Relaxed structures from a DFT study of atomic F adsorbed on bare Cu(110)

They can include metastable forms and reference structures, such as a clean host or a free molecule. Learned potentials proposed many of the starting structures, and made any amorphous part.

A slab (Cu72F), relaxed in r2SCAN+rVV10 with the first 24 atoms held:
73
Lattice="10.07 0 0 0 10.6809 0 0 0 23" pbc="T T F"
Cu 1.259 1.78 5
Cu 3.776 1.78 5
Cu 6.294 1.78 5
Cu 8.811 1.78 5
Cu 1.259 5.34 5
Cu 3.776 5.34 5
Cu 6.294 5.34 5
Cu 8.811 5.34 5
Cu 1.259 8.901 5
Cu 3.776 8.901 5
Cu 6.294 8.901 5
Cu 8.811 8.901 5
Cu 0 0 6.259
Cu 2.518 0 6.259
Cu 5.035 0 6.259
Cu 7.553 0 6.259
Cu 0 3.56 6.259
Cu 2.518 3.56 6.259
Cu 5.035 3.56 6.259
Cu 7.553 3.56 6.259
Cu 0 7.121 6.259
Cu 2.518 7.121 6.259
Cu 5.035 7.121 6.259
Cu 7.553 7.121 6.259
Cu 1.259 1.783 7.504
Cu 3.776 1.779 7.507
Cu 6.294 1.783 7.504
Cu 8.812 1.787 7.502
Cu 1.259 5.338 7.503
Cu 3.776 5.341 7.507
Cu 6.294 5.338 7.503
Cu 8.812 5.333 7.502
Cu 1.258 8.901 7.508
Cu 3.776 8.901 7.51
Cu 6.296 8.901 7.508
Cu 8.812 8.901 7.506
Cu 0.002 0.001 8.756
Cu 2.516 0.001 8.756
Cu 5.037 0.001 8.756
Cu 7.551 0.001 8.756
Cu 0.005 3.56 8.795
Cu 2.52 3.56 8.754
Cu 5.033 3.56 8.754
Cu 7.548 3.56 8.795
Cu 0.002 7.12 8.756
Cu 2.516 7.12 8.756
Cu 5.037 7.12 8.756
Cu 7.551 7.12 8.756
Cu 3.777 1.775 10.05
Cu 8.812 1.778 10.026
Cu 3.776 5.346 10.049
Cu 8.812 5.343 10.024
Cu 1.255 1.792 10.058
Cu 6.298 1.792 10.058
Cu 1.255 5.329 10.056
Cu 6.298 5.329 10.056
Cu 1.263 8.9 10.06
Cu 3.777 8.901 10.065
Cu 6.29 8.9 10.06
Cu 8.812 8.9 10.059
Cu 0.001 0 11.185
Cu 2.516 0.005 11.192
Cu 5.037 0.005 11.192
Cu 7.552 0 11.185
Cu 2.53 3.561 11.183
Cu 5.024 3.561 11.183
Cu 0.001 7.119 11.186
Cu 2.516 7.116 11.192
Cu 5.037 7.116 11.192
Cu 7.552 7.119 11.186
Cu 0.032 3.561 11.293
Cu 7.521 3.561 11.293
F 8.812 3.562 12.73

A slab (Cu72F), relaxed in rev-vdW-DF2 with the first 24 atoms held:
73
Lattice="10.204 0 0 0 10.8229 0 0 0 23.3059" pbc="T T F"
Cu 1.276 1.804 5.066
Cu 3.826 1.804 5.066
Cu 6.378 1.804 5.066
Cu 8.928 1.804 5.066
Cu 1.276 5.411 5.066
Cu 3.826 5.411 5.066
Cu 6.378 5.411 5.066
Cu 8.928 5.411 5.066
Cu 1.276 9.019 5.066
Cu 3.826 9.019 5.066
Cu 6.378 9.019 5.066
Cu 8.928 9.019 5.066
Cu 0 0 6.342
Cu 2.551 0 6.342
Cu 5.102 0 6.342
Cu 7.653 0 6.342
Cu 0 3.607 6.342
Cu 2.551 3.607 6.342
Cu 5.102 3.607 6.342
Cu 7.653 3.607 6.342
Cu 0 7.216 6.342
Cu 2.551 7.216 6.342
Cu 5.102 7.216 6.342
Cu 7.653 7.216 6.342
Cu 1.276 1.807 7.605
Cu 3.827 1.803 7.608
Cu 6.378 1.807 7.605
Cu 8.929 1.811 7.603
Cu 1.276 5.408 7.605
Cu 3.827 5.412 7.608
Cu 6.378 5.408 7.605
Cu 8.929 5.404 7.602
Cu 1.275 9.02 7.608
Cu 3.827 9.02 7.611
Cu 6.379 9.02 7.608
Cu 8.929 9.02 7.606
Cu 0.002 0.001 8.87
Cu 2.55 0.001 8.871
Cu 5.104 0.001 8.871
Cu 7.651 0.001 8.87
Cu 0.005 3.607 8.911
Cu 2.553 3.607 8.867
Cu 5.1 3.607 8.867
Cu 7.649 3.607 8.911
Cu 0.002 7.215 8.869
Cu 2.55 7.215 8.87
Cu 5.104 7.215 8.87
Cu 7.651 7.215 8.869
Cu 1.272 1.816 10.19
Cu 3.827 1.798 10.182
Cu 6.382 1.816 10.19
Cu 8.929 1.802 10.158
Cu 1.272 5.4 10.189
Cu 3.827 5.417 10.181
Cu 6.381 5.4 10.189
Cu 8.929 5.414 10.155
Cu 1.28 9.019 10.192
Cu 3.827 9.019 10.197
Cu 6.374 9.019 10.192
Cu 8.929 9.018 10.191
Cu 0.001 0.001 11.334
Cu 2.55 0.005 11.341
Cu 5.104 0.005 11.341
Cu 7.652 0.001 11.334
Cu 2.564 3.608 11.331
Cu 5.09 3.608 11.331
Cu 0.001 7.213 11.335
Cu 2.55 7.21 11.341
Cu 5.104 7.21 11.341
Cu 7.652 7.213 11.335
Cu 0.034 3.608 11.44
Cu 7.619 3.608 11.44
F 8.929 3.61 12.893

A slab (Cu72F), relaxed in vdW-DF2 with the first 24 atoms held:
73
Lattice="10.6168 0 0 0 11.2608 0 0 0 24.2489" pbc="T T F"
Cu 1.327 1.877 5.271
Cu 3.981 1.877 5.271
Cu 6.636 1.877 5.271
Cu 9.289 1.877 5.271
Cu 1.327 5.63 5.271
Cu 3.981 5.63 5.271
Cu 6.636 5.63 5.271
Cu 9.289 5.63 5.271
Cu 1.327 9.384 5.271
Cu 3.981 9.384 5.271
Cu 6.636 9.384 5.271
Cu 9.289 9.384 5.271
Cu 0 0 6.599
Cu 2.655 0 6.599
Cu 5.308 0 6.599
Cu 7.963 0 6.599
Cu 0 3.753 6.599
Cu 2.655 3.753 6.599
Cu 5.308 3.753 6.599
Cu 7.963 3.753 6.599
Cu 0 7.508 6.599
Cu 2.655 7.508 6.599
Cu 5.308 7.508 6.599
Cu 7.963 7.508 6.599
Cu 1.326 1.882 7.92
Cu 3.982 1.876 7.923
Cu 6.637 1.882 7.92
Cu 9.29 1.888 7.915
Cu 1.326 5.625 7.92
Cu 3.982 5.631 7.923
Cu 6.637 5.625 7.92
Cu 9.29 5.619 7.915
Cu 1.327 9.384 7.921
Cu 3.982 9.384 7.926
Cu 6.636 9.384 7.921
Cu 9.29 9.384 7.92
Cu 0.004 -0.001 9.216
Cu 2.652 0 9.22
Cu 5.311 0 9.22
Cu 7.959 -0.001 9.216
Cu 2.656 3.753 9.214
Cu 5.307 3.753 9.214
Cu 0.004 7.509 9.215
Cu 2.652 7.508 9.219
Cu 5.311 7.508 9.219
Cu 7.959 7.509 9.215
Cu 0.004 3.753 9.278
Cu 7.96 3.753 9.277
Cu 1.323 1.892 10.62
Cu 3.982 1.867 10.608
Cu 6.641 1.892 10.62
Cu 9.29 1.877 10.57
Cu 1.323 5.616 10.619
Cu 3.982 5.641 10.608
Cu 6.64 5.616 10.619
Cu 9.29 5.632 10.567
Cu 1.329 9.384 10.622
Cu 3.982 9.384 10.63
Cu 6.634 9.384 10.622
Cu 9.29 9.383 10.622
Cu 2.651 0.006 11.78
Cu 5.312 0.006 11.78
Cu 7.965 0.007 11.77
Cu 10.616 0.007 11.77
Cu 2.676 3.754 11.769
Cu 5.287 3.754 11.769
Cu -0.001 7.499 11.771
Cu 2.651 7.501 11.78
Cu 5.312 7.501 11.78
Cu 7.964 7.499 11.771
Cu 0.08 3.754 11.904
Cu 7.884 3.754 11.904
F 9.29 3.756 13.33

A slab (Cu72F), relaxed in RPBE with the first 24 atoms held:
73
Lattice="10.3882 0 0 0 11.0184 0 0 0 23.7268" pbc="T T F"
Cu 1.299 1.836 5.158
Cu 3.895 1.836 5.158
Cu 6.493 1.836 5.158
Cu 9.089 1.836 5.158
Cu 1.299 5.509 5.158
Cu 3.895 5.509 5.158
Cu 6.493 5.509 5.158
Cu 9.089 5.509 5.158
Cu 1.299 9.182 5.158
Cu 3.895 9.182 5.158
Cu 6.493 9.182 5.158
Cu 9.089 9.182 5.158
Cu 0 0 6.457
Cu 2.598 0 6.457
Cu 5.194 0 6.457
Cu 7.792 0 6.457
Cu 0 3.672 6.457
Cu 2.598 3.672 6.457
Cu 5.194 3.672 6.457
Cu 7.792 3.672 6.457
Cu 0 7.346 6.457
Cu 2.598 7.346 6.457
Cu 5.194 7.346 6.457
Cu 7.792 7.346 6.457
Cu 1.298 1.84 7.739
Cu 3.896 1.836 7.742
Cu 6.493 1.84 7.739
Cu 9.09 1.844 7.736
Cu 1.298 5.506 7.739
Cu 3.896 5.51 7.742
Cu 6.493 5.506 7.739
Cu 9.09 5.501 7.736
Cu 1.298 9.182 7.742
Cu 3.896 9.182 7.745
Cu 6.494 9.182 7.742
Cu 9.09 9.182 7.74
Cu 0.003 0 9.027
Cu 2.596 0.002 9.029
Cu 5.196 0.002 9.029
Cu 7.789 0 9.027
Cu 2.599 3.672 9.025
Cu 5.193 3.672 9.025
Cu 0.003 7.346 9.027
Cu 2.596 7.344 9.028
Cu 5.196 7.344 9.028
Cu 7.789 7.346 9.027
Cu 0.004 3.672 9.073
Cu 7.788 3.672 9.073
Cu 9.09 1.832 10.335
Cu 9.09 5.514 10.333
Cu 1.294 1.85 10.372
Cu 3.896 1.831 10.363
Cu 6.498 1.85 10.372
Cu 1.294 5.496 10.371
Cu 3.896 5.515 10.362
Cu 6.498 5.496 10.371
Cu 1.303 9.182 10.372
Cu 3.896 9.182 10.379
Cu 6.489 9.182 10.372
Cu 9.09 9.181 10.371
Cu 0.001 -0.001 11.529
Cu 2.596 0.005 11.537
Cu 5.196 0.005 11.537
Cu 2.609 3.673 11.528
Cu 5.183 3.673 11.528
Cu 0.002 7.346 11.53
Cu 2.596 7.34 11.537
Cu 5.196 7.34 11.537
Cu 7.79 7.346 11.53
Cu 7.79 11.017 11.529
Cu 0.03 3.673 11.646
Cu 7.761 3.673 11.646
F 9.09 3.675 13.131
